Relaxed structures: Im-3m Na(100) on P63/mcm Zr5Al3C(10-10)

8 cells of Na(100) on 3 of Zr5Al3C(10-10), with [001] along [1-210]; the film is strained by +0.7% and −0.8% in the plane and +0.5% along its normal. The learned potential PET-MAD placed the film on the substrate, for up to three pairs of terminations. DFT then relaxed up to 6 Å on each side of the interface, with the rest of the substrate held and the rest of the film rigid, and the same atoms of each slab alone.

The interface (Al36C12Na48Zr60), relaxed in r2SCAN+rVV10:
156
Lattice="0 8.2969 0 -16.8505 0 0 0 0 38.4" pbc="T T F"
Al -15.448 2.499 6.569
Al -9.831 2.499 6.569
Al -4.214 2.499 6.569
Al -12.64 5.797 6.574
Al -7.023 5.797 6.574
Al -1.407 5.797 6.574
Zr -14.044 0.001 7.067
Zr -8.427 0.001 7.067
Zr -2.811 0.001 7.067
Zr -16.844 8.296 7.071
Zr -11.227 8.296 7.071
Zr -5.61 8.296 7.071
Zr -12.634 3.215 7.891
Zr -7.018 3.215 7.891
Zr -1.401 3.215 7.891
Zr -15.441 5.079 7.891
Zr -9.824 5.079 7.891
Zr -4.207 5.079 7.891
Al -12.639 0.798 9.431
Al -7.022 0.798 9.431
Al -1.406 0.798 9.431
Zr -15.444 2.278 9.44
Zr -9.827 2.278 9.44
Zr -4.21 2.278 9.44
Zr -12.633 6.014 9.441
Zr -7.017 6.014 9.441
Zr -1.4 6.014 9.441
Al -15.444 7.496 9.434
Al -9.827 7.496 9.434
Al -4.21 7.496 9.434
C -14.041 4.147 9.471
C -11.233 4.146 9.473
C -8.424 4.147 9.471
C -5.616 4.146 9.473
C -2.807 4.147 9.471
C 0.001 4.146 9.473
Zr -12.636 3.213 11.064
Zr -7.02 3.213 11.064
Zr -1.403 3.213 11.064
Zr -15.444 5.08 11.065
Zr -9.827 5.08 11.065
Zr -4.21 5.08 11.065
Zr -14.042 0 11.833
Zr -11.234 0 11.833
Zr -8.425 0 11.833
Zr -5.617 0 11.833
Zr -2.808 0 11.833
Zr 0 0 11.833
Al -15.446 2.486 12.317
Al -9.829 2.486 12.317
Al -4.213 2.486 12.317
Al -12.638 5.811 12.317
Al -7.021 5.811 12.317
Al -1.404 5.811 12.317
Al -12.638 1.662 13.744
Al -7.021 1.662 13.744
Al -1.404 1.662 13.744
Al -15.446 6.635 13.744
Al -9.829 6.635 13.744
Al -4.213 6.635 13.744
Zr -14.042 4.148 14.228
Zr -11.234 4.148 14.228
Zr -8.425 4.148 14.228
Zr -5.617 4.148 14.228
Zr -2.808 4.148 14.228
Zr 0 4.148 14.228
Zr -15.446 0.935 14.997
Zr -9.829 0.935 14.997
Zr -4.212 0.939 14.996
Zr -12.638 7.359 14.996
Zr -7.021 7.362 14.997
Zr -1.404 7.363 14.997
C -8.425 0.001 16.611
C -5.617 0.004 16.608
C -2.808 0.004 16.608
C 0 0.001 16.611
Zr -12.638 1.867 16.616
Zr -7.022 1.872 16.617
Zr -1.403 1.872 16.617
Al -15.446 3.345 16.644
Al -9.831 3.345 16.644
Al -4.212 3.354 16.642
Al -12.637 4.944 16.642
Al -7.019 4.953 16.643
Al -1.405 4.953 16.644
Zr -15.447 6.426 16.617
Zr -9.828 6.426 16.618
Zr -4.212 6.431 16.617
C -14.042 8.295 16.607
C -11.233 8.294 16.608
Zr -15.445 0.932 18.158
Zr -9.831 0.931 18.158
Zr -4.213 0.944 18.152
Zr -12.638 7.355 18.152
Zr -7.02 7.367 18.158
Zr -1.406 7.368 18.158
Zr -14.037 4.138 19.068
Zr -11.238 4.138 19.069
Zr -8.425 4.15 19.066
Zr -5.611 4.162 19.068
Zr -2.813 4.162 19.069
Zr 0.001 4.151 19.067
Al -12.638 1.623 19.519
Al -6.997 1.646 19.533
Al -1.427 1.647 19.532
Al -15.422 6.655 19.533
Al -9.852 6.654 19.533
Al -4.213 6.678 19.52
Na -15.608 1.359 21.347
Na -9.671 1.367 21.343
Na -7.183 6.946 21.347
Na -1.246 6.945 21.344
Na -4.202 1.269 21.364
Na -12.628 7.051 21.368
Na -12.644 2.865 22.401
Na -6.883 3.314 22.383
Na -1.526 3.328 22.385
Na -15.303 5.006 22.385
Na -9.962 4.987 22.391
Na -4.211 5.445 22.407
Na -6.247 0.219 24.155
Na -2.096 0.24 24.161
Na -14.682 8.108 24.169
Na -10.516 8.094 24.167
Na -4.185 2.685 25.348
Na -12.61 5.649 25.344
Na -16.542 2.406 25.465
Na -8.638 2.38 25.488
Na -8.111 5.923 25.456
Na -0.231 5.943 25.472
Na -12.585 2.117 25.801
Na -4.164 6.221 25.805
Na -14.702 0.019 27.809
Na -10.489 0.019 27.809
Na -6.276 0.019 27.809
Na -2.064 0.019 27.809
Na -14.702 4.168 27.809
Na -10.489 4.168 27.809
Na -6.276 4.168 27.809
Na -2.064 4.168 27.809
Na -16.817 2.083 29.895
Na -12.604 2.083 29.895
Na -8.391 2.083 29.895
Na -4.179 2.083 29.895
Na -16.817 6.232 29.895
Na -12.604 6.232 29.895
Na -8.391 6.232 29.895
Na -4.179 6.232 29.895
Na -14.709 0.013 32.01
Na -10.496 0.013 32.01
Na -6.284 0.013 32.01
Na -2.071 0.013 32.01
Na -14.709 4.161 32.01
Na -10.496 4.161 32.01
Na -6.284 4.161 32.01
Na -2.071 4.161 32.01

The strained slab of Im-3m Na(100) alone (Na48), relaxed in r2SCAN+rVV10:
48
Lattice="0 8.2969 0 -16.8505 0 0 0 0 24" pbc="T T F"
Na -16.8 2.098 6.747
Na -12.593 2.099 6.741
Na -8.366 2.09 6.74
Na -4.14 2.088 6.739
Na -8.392 6.243 6.744
Na -4.174 6.242 6.741
Na -16.806 6.249 6.753
Na -12.59 6.244 6.758
Na -14.699 0.024 8.905
Na -10.489 0.03 8.906
Na -6.268 0.013 8.897
Na -2.071 0.019 8.906
Na -14.701 4.164 8.906
Na -10.488 4.162 8.902
Na -6.269 4.167 8.893
Na -2.065 4.174 8.904
Na -16.808 2.09 10.975
Na -12.594 2.094 10.978
Na -8.376 2.094 10.968
Na -4.171 2.096 10.974
Na -16.806 6.241 10.967
Na -12.593 6.24 10.969
Na -8.384 6.241 10.968
Na -4.172 6.238 10.979
Na -14.698 0.023 13.06
Na -10.486 0.023 13.06
Na -6.273 0.023 13.06
Na -2.061 0.023 13.06
Na -14.698 4.172 13.06
Na -10.486 4.172 13.06
Na -6.273 4.172 13.06
Na -2.061 4.172 13.06
Na -16.814 2.087 15.145
Na -12.601 2.087 15.145
Na -8.388 2.087 15.145
Na -4.176 2.087 15.145
Na -16.814 6.236 15.145
Na -12.601 6.236 15.145
Na -8.388 6.236 15.145
Na -4.176 6.236 15.145
Na -14.706 0.017 17.261
Na -10.493 0.017 17.261
Na -6.281 0.017 17.261
Na -2.068 0.017 17.261
Na -14.706 4.165 17.261
Na -10.493 4.165 17.261
Na -6.281 4.165 17.261
Na -2.068 4.165 17.261
